Relaxed structures from a DFT study of the aqueous cleavage of the Si-N bond of Si(NH2)3-NHSi(OH)3 (a cluster model of silicon nitride) by OH⁻; 3 further explicit waters

They can include metastable forms and fragments. Learned potentials proposed many of the starting structures.

The reactants' complex (17 H, 4 N, 7 O and 2 Si atoms, charge -1, singlet), relaxed in B3LYP-D4 in a continuum of water:
30
pbc="F F F"
N -1.312 0.268 3.563
Si -1.06 0.403 1.869
N -1.405 2.056 1.468
N -2.028 -0.485 0.727
N 0.548 -0.149 1.612
Si 1.391 -0.672 0.196
O 1.345 0.349 -1.035
O 0.807 -2.158 -0.274
O 2.926 -0.927 0.801
O 0.846 2.867 -0.194
O -0.243 -2.096 -2.883
O -1.238 0.334 -1.901
O 2.056 -0.577 -3.387
H -1.032 -0.577 4.057
H -2.146 0.671 3.986
H -1.46 2.738 2.223
H -2.132 2.246 0.78
H -3.033 -0.309 0.753
H -1.876 -1.493 0.693
H 1.158 0.001 2.415
H 1.093 1.964 -0.533
H 0.433 -2.207 -1.183
H 3.595 -1.201 0.158
H 0.09 2.669 0.407
H -0.77 -1.301 -2.635
H 0.591 -1.699 -3.225
H -0.278 0.448 -1.666
H -1.623 0.062 -1.03
H 1.849 -0.2 -2.472
H 2.91 -1.023 -3.291

The products' complex (17 H, 4 N, 7 O and 2 Si atoms, charge -1, singlet), relaxed in B3LYP-D4 in a continuum of water:
30
pbc="F F F"
N 1.178 -2.864 -0.593
Si 0.46 -1.462 0.117
N -0.895 -2.68 0.985
N 1.947 -0.349 -0.627
N 0.295 3.329 -0.363
Si 0.147 2.424 1.127
O 1.467 1.595 1.415
O -1.233 1.521 0.957
O -0.178 3.446 2.416
O 0.92 -1.007 1.666
O -0.689 -0.561 -0.581
O -2.922 -1.589 -1.446
O -0.151 1.33 -2.392
H -1.097 0.715 0.367
H 1.914 -2.804 -1.291
H -1.538 -2.114 1.543
H -0.484 -3.371 1.619
H 1.835 -0.133 -1.62
H 2.877 -0.757 -0.5
H -3.559 -1.476 -0.726
H -0.356 0.573 -1.77
H 1.171 3.84 -0.481
H 0.712 -3.766 -0.632
H 1.164 -0.036 1.7
H -2.059 -1.194 -1.091
H -0.472 3.969 -0.579
H -0.969 4 2.338
H 1.931 0.544 -0.099
H -1.469 -3.19 0.307
H 0.056 2.068 -1.766

An intermediate (17 H, 4 N, 7 O and 2 Si atoms, charge -1, singlet), relaxed in B3LYP-D4 in a continuum of water:
30
pbc="F F F"
N -1.092 -0.399 1.726
Si -0.769 0.479 0.112
N -0.866 2.044 0.948
N -2.149 -0.304 -0.708
N 0.82 -0.326 -0.013
Si 1.744 -0.897 -1.328
O 1.519 0.123 -2.595
O 1.407 -2.456 -1.74
O 3.356 -1.023 -0.971
O -0.373 1.38 -1.438
O 0.852 0.268 3.516
O -1.291 -2.737 -1.674
O 1.886 2.162 1.447
H -1.113 -1.416 1.622
H -1.995 -0.152 2.138
H -1.36 2.082 1.839
H -1.1 2.863 0.392
H -2.529 0.146 -1.54
H -2.924 -0.584 -0.107
H 1.015 -0.863 0.833
H 0.759 0.74 -2.342
H 0.433 -2.644 -1.766
H 3.811 -0.202 -0.734
H -1.128 1.82 -1.848
H 1.351 0.934 3.007
H 0.111 0 2.87
H -1.702 -2.834 -2.546
H -1.612 -1.84 -1.33
H 0.897 2.266 1.329
H 2.04 1.369 0.901

An intermediate (17 H, 4 N, 7 O and 2 Si atoms, charge -1, singlet), relaxed in B3LYP-D4 in a continuum of water:
30
pbc="F F F"
N 2.17 1.423 0.28
Si 1.515 -0.14 -0.191
N 0.184 0.178 1.43
N 1.889 -1.652 0.64
N 0.133 -0.141 -1.251
Si -1.567 0.051 -1.068
O -2.143 -1.173 -0.084
O -2.123 -0.223 -2.627
O -2.054 1.445 -0.472
O 2.699 -0.46 -1.431
O -3.07 1.612 1.926
O -0.331 -3.275 0.139
O -0.006 3.219 -0.468
H 2.125 1.728 1.251
H 3.095 1.639 -0.087
H -0.492 -0.581 1.547
H 0.693 0.259 2.314
H 1.883 -1.663 1.659
H 2.744 -2.108 0.323
H 0.4 -0.364 -2.208
H -1.572 -1.977 -0.062
H -3.045 0.019 -2.791
H -2.678 1.516 0.997
H 2.669 0.152 -2.179
H -3.069 0.714 2.285
H -0.365 1.036 1.326
H 0.501 -2.729 0.277
H -0.19 -3.734 -0.703
H -0.772 2.579 -0.485
H 0.779 2.65 -0.286

An intermediate (17 H, 4 N, 7 O and 2 Si atoms, charge -1, singlet), relaxed in B3LYP-D4 in a continuum of water:
30
pbc="F F F"
N 0.365 -1.343 3.088
Si -0.002 0.017 1.661
N -1.068 0.815 2.753
N 1.717 0.315 1.543
N -0.387 1.332 0.263
Si 0.103 1.087 -1.514
O 1.667 1.691 -1.535
O -0.844 2.001 -2.388
O 0.106 -0.507 -1.704
O -2.889 0.749 -3.519
O -0.585 -1.242 0.736
O -1.537 -1.751 -3.305
O 2.51 -1.345 -0.707
H 0.747 -0.957 3.957
H -0.488 -1.852 3.339
H -1.513 1.704 2.549
H -1.173 0.562 3.731
H -1.408 1.438 0.252
H 2.31 0.087 2.339
H -0.05 2.254 0.564
H 2.356 1.053 -1.295
H -2.132 1.252 -3.086
H 1.03 -2.048 2.758
H -2.548 -0.17 -3.541
H -0.873 -1.273 -2.709
H -0.416 -1.089 -0.239
H -1.046 -1.963 -4.113
H 2.023 1.206 1.157
H 2.366 -0.865 0.144
H 1.66 -1.159 -1.182

An intermediate (17 H, 4 N, 7 O and 2 Si atoms, charge -1, singlet), relaxed in B3LYP-D4 in a continuum of water:
30
pbc="F F F"
N 1.726 1.183 -0.608
Si -0.014 1.16 -0.282
N -0.236 2.676 -1.617
N -0.688 2.192 0.936
N 0.283 -0.276 1.115
Si 0.62 -2.012 0.642
O 2.257 -2.101 0.407
O -0.144 -2.143 -0.803
O 0.126 -2.975 1.79
O -0.956 0.207 -1.183
O -3.175 -0.599 0.141
O 2.814 -0.894 -2.036
O -2.431 -2.496 2.135
H 2.096 2.032 -1.036
H 2.353 -0.097 -1.628
H 0.091 2.382 -2.541
H -1.228 2.901 -1.726
H -0.519 -1.21 -1.077
H -0.645 1.975 1.927
H -0.589 -0.294 1.654
H 2.558 -1.755 -0.467
H -1.443 -2.705 2.042
H 2.322 0.973 0.193
H -2.354 -0.292 -0.334
H 2.176 -1.26 -2.666
H 0.988 0.031 1.794
H -2.866 -1.241 0.817
H -0.847 3.185 0.789
H 0.247 3.551 -1.392
H -2.524 -2.099 3.013
